Relaxed structures: RaAs2O6

A uniaxial stress strained RaAs2O6 along [1-100]. Positive strain is tensile. Indices refer to the conventional cell of the ordered crystal (P-31m). The atoms and the rest of the lattice relaxed, so that the only stress is the imposed one.

RaAs2O6 (P-31m), relaxed in SOGGA (VASP):
{"group": "P-31m", "cell": {"a": 4.932, "c": 5.982}, "sites": [["As", "2d", "1/3", "2/3", 0.5], ["O", "6k", 0, 0.3891, 0.3229], ["Ra", "1a", 0, 0, 0]]}

RaAs2O6 (P-31m), +0.8% uniaxial strain along [1-100], relaxed in HSE06 (VASP):
{"group": "C2/m", "cell": {"a": 4.889, "b": 8.564, "c": 6.022, "beta": 90.33}, "sites": [["As", "4h", 0, 0.3339, 0.5], ["O", "4i", 0.1097, 0.5, 0.3276], ["O", "8j", 0.1934, 0.1953, 0.3274], ["Ra", "2a", 0, 0, 0]]}

RaAs2O6 (P-31m), +0.8% uniaxial strain along [1-100], relaxed in PBEsol (VASP):
{"group": "C2/m", "cell": {"a": 4.928, "b": 8.631, "c": 5.977, "beta": 90.32}, "sites": [["As", "4h", 0, 0.3339, 0.5], ["O", "4i", 0.1092, 0.5, 0.3225], ["O", "8j", 0.1934, 0.1953, 0.3226], ["Ra", "2a", 0, 0, 0]]}

RaAs2O6 (P-31m), +0.8% uniaxial strain along [1-100], relaxed in r2SCAN (VASP):
{"group": "C2/m", "cell": {"a": 4.902, "b": 8.582, "c": 6.041, "beta": 90.31}, "sites": [["As", "4h", 0, 0.3338, 0.5], ["O", "4i", 0.1095, 0.5, 0.3266], ["O", "8j", 0.1934, 0.1952, 0.3266], ["Ra", "2a", 0, 0, 0]]}

RaAs2O6 (P-31m), +0.8% uniaxial strain along [1-100], relaxed in SOGGA (VASP):
{"group": "C2/m", "cell": {"a": 4.917, "b": 8.611, "c": 5.971, "beta": 90.32}, "sites": [["As", "4h", 0, 0.3339, 0.5], ["O", "4i", 0.1095, 0.5, 0.3225], ["O", "8j", 0.1932, 0.1952, 0.3226], ["Ra", "2a", 0, 0, 0]]}

RaAs2O6 (P-31m), +1.6% uniaxial strain along [1-100], relaxed in HSE06 (VASP):
{"group": "C2/m", "cell": {"a": 4.873, "b": 8.632, "c": 6.013, "beta": 90.65}, "sites": [["As", "4h", 0, 0.3344, 0.5], ["O", "4i", 0.1086, 0.5, 0.3275], ["O", "8j", 0.1921, 0.1958, 0.3272], ["Ra", "2a", 0, 0, 0]]}

RaAs2O6 (P-31m), +1.6% uniaxial strain along [1-100], relaxed in PBEsol (VASP):
{"group": "C2/m", "cell": {"a": 4.912, "b": 8.699, "c": 5.967, "beta": 90.64}, "sites": [["As", "4h", 0, 0.3344, 0.5], ["O", "4i", 0.1078, 0.5, 0.3221], ["O", "8j", 0.1921, 0.1959, 0.3223], ["Ra", "2a", 0, 0, 0]]}

RaAs2O6 (P-31m), +1.6% uniaxial strain along [1-100], relaxed in r2SCAN (VASP):
{"group": "C2/m", "cell": {"a": 4.886, "b": 8.65, "c": 6.031, "beta": 90.64}, "sites": [["As", "4h", 0, 0.3344, 0.5], ["O", "4i", 0.1083, 0.5, 0.3263], ["O", "8j", 0.192, 0.1958, 0.3263], ["Ra", "2a", 0, 0, 0]]}

RaAs2O6 (P-31m), +1.6% uniaxial strain along [1-100], relaxed in SOGGA (VASP):
{"group": "C2/m", "cell": {"a": 4.901, "b": 8.68, "c": 5.961, "beta": 90.65}, "sites": [["As", "4h", 0, 0.3344, 0.5], ["O", "4i", 0.108, 0.5, 0.3221], ["O", "8j", 0.1918, 0.1958, 0.3223], ["Ra", "2a", 0, 0, 0]]}

RaAs2O6 (P-31m), +2.4% uniaxial strain along [1-100], relaxed in HSE06 (VASP):
{"group": "C2/m", "cell": {"a": 4.859, "b": 8.7, "c": 6.002, "beta": 90.95}, "sites": [["As", "4h", 0, 0.3349, 0.5], ["O", "4i", 0.1074, 0.5, 0.3272], ["O", "8j", 0.191, 0.1964, 0.3268], ["Ra", "2a", 0, 0, 0]]}

RaAs2O6 (P-31m), +2.4% uniaxial strain along [1-100], relaxed in PBEsol (VASP):
{"group": "C2/m", "cell": {"a": 4.897, "b": 8.768, "c": 5.957, "beta": 90.97}, "sites": [["As", "4h", 0, 0.3349, 0.5], ["O", "4i", 0.1064, 0.5, 0.3218], ["O", "8j", 0.1906, 0.1964, 0.322], ["Ra", "2a", 0, 0, 0]]}

RaAs2O6 (P-31m), +2.4% uniaxial strain along [1-100], relaxed in r2SCAN (VASP):
{"group": "C2/m", "cell": {"a": 4.872, "b": 8.718, "c": 6.022, "beta": 90.95}, "sites": [["As", "4h", 0, 0.3348, 0.5], ["O", "4i", 0.107, 0.5, 0.326], ["O", "8j", 0.1909, 0.1963, 0.326], ["Ra", "2a", 0, 0, 0]]}

RaAs2O6 (P-31m), +2.4% uniaxial strain along [1-100], relaxed in SOGGA (VASP):
{"group": "C2/m", "cell": {"a": 4.886, "b": 8.748, "c": 5.951, "beta": 90.98}, "sites": [["As", "4h", 0, 0.3349, 0.5], ["O", "4i", 0.1065, 0.5, 0.3217], ["O", "8j", 0.1904, 0.1963, 0.322], ["Ra", "2a", 0, 0, 0]]}

RaAs2O6 (P-31m), +2.4% uniaxial strain along [1-100], other dimensions held, relaxed in HSE06 (VASP):
{"group": "C2/m", "cell": {"a": 4.905, "b": 8.7, "c": 6.029, "beta": 90.0}, "sites": [["As", "4h", 0, 0.3343, 0.5], ["O", "4i", 0.1091, 0.5, 0.3278], ["O", "8j", 0.1953, 0.1965, 0.3274], ["Ra", "2a", 0, 0, 0]]}

RaAs2O6 (P-31m), +2.4% uniaxial strain along [1-100], other dimensions held, relaxed in PBEsol (VASP):
{"group": "C2/m", "cell": {"a": 4.943, "b": 8.768, "c": 5.987, "beta": 90.0}, "sites": [["As", "4h", 0, 0.3343, 0.5], ["O", "4i", 0.1087, 0.5, 0.3229], ["O", "8j", 0.195, 0.1964, 0.3227], ["Ra", "2a", 0, 0, 0]]}

RaAs2O6 (P-31m), +2.4% uniaxial strain along [1-100], other dimensions held, relaxed in r2SCAN (VASP):
{"group": "C2/m", "cell": {"a": 4.915, "b": 8.718, "c": 6.048, "beta": 90.0}, "sites": [["As", "4h", 0, 0.3343, 0.5], ["O", "4i", 0.1089, 0.5, 0.3267], ["O", "8j", 0.1951, 0.1964, 0.3265], ["Ra", "2a", 0, 0, 0]]}

RaAs2O6 (P-31m), +2.4% uniaxial strain along [1-100], other dimensions held, relaxed in SOGGA (VASP):
{"group": "C2/m", "cell": {"a": 4.932, "b": 8.748, "c": 5.981, "beta": 90.0}, "sites": [["As", "4h", 0, 0.3343, 0.5], ["O", "4i", 0.1089, 0.5, 0.3229], ["O", "8j", 0.1948, 0.1964, 0.3226], ["Ra", "2a", 0, 0, 0]]}
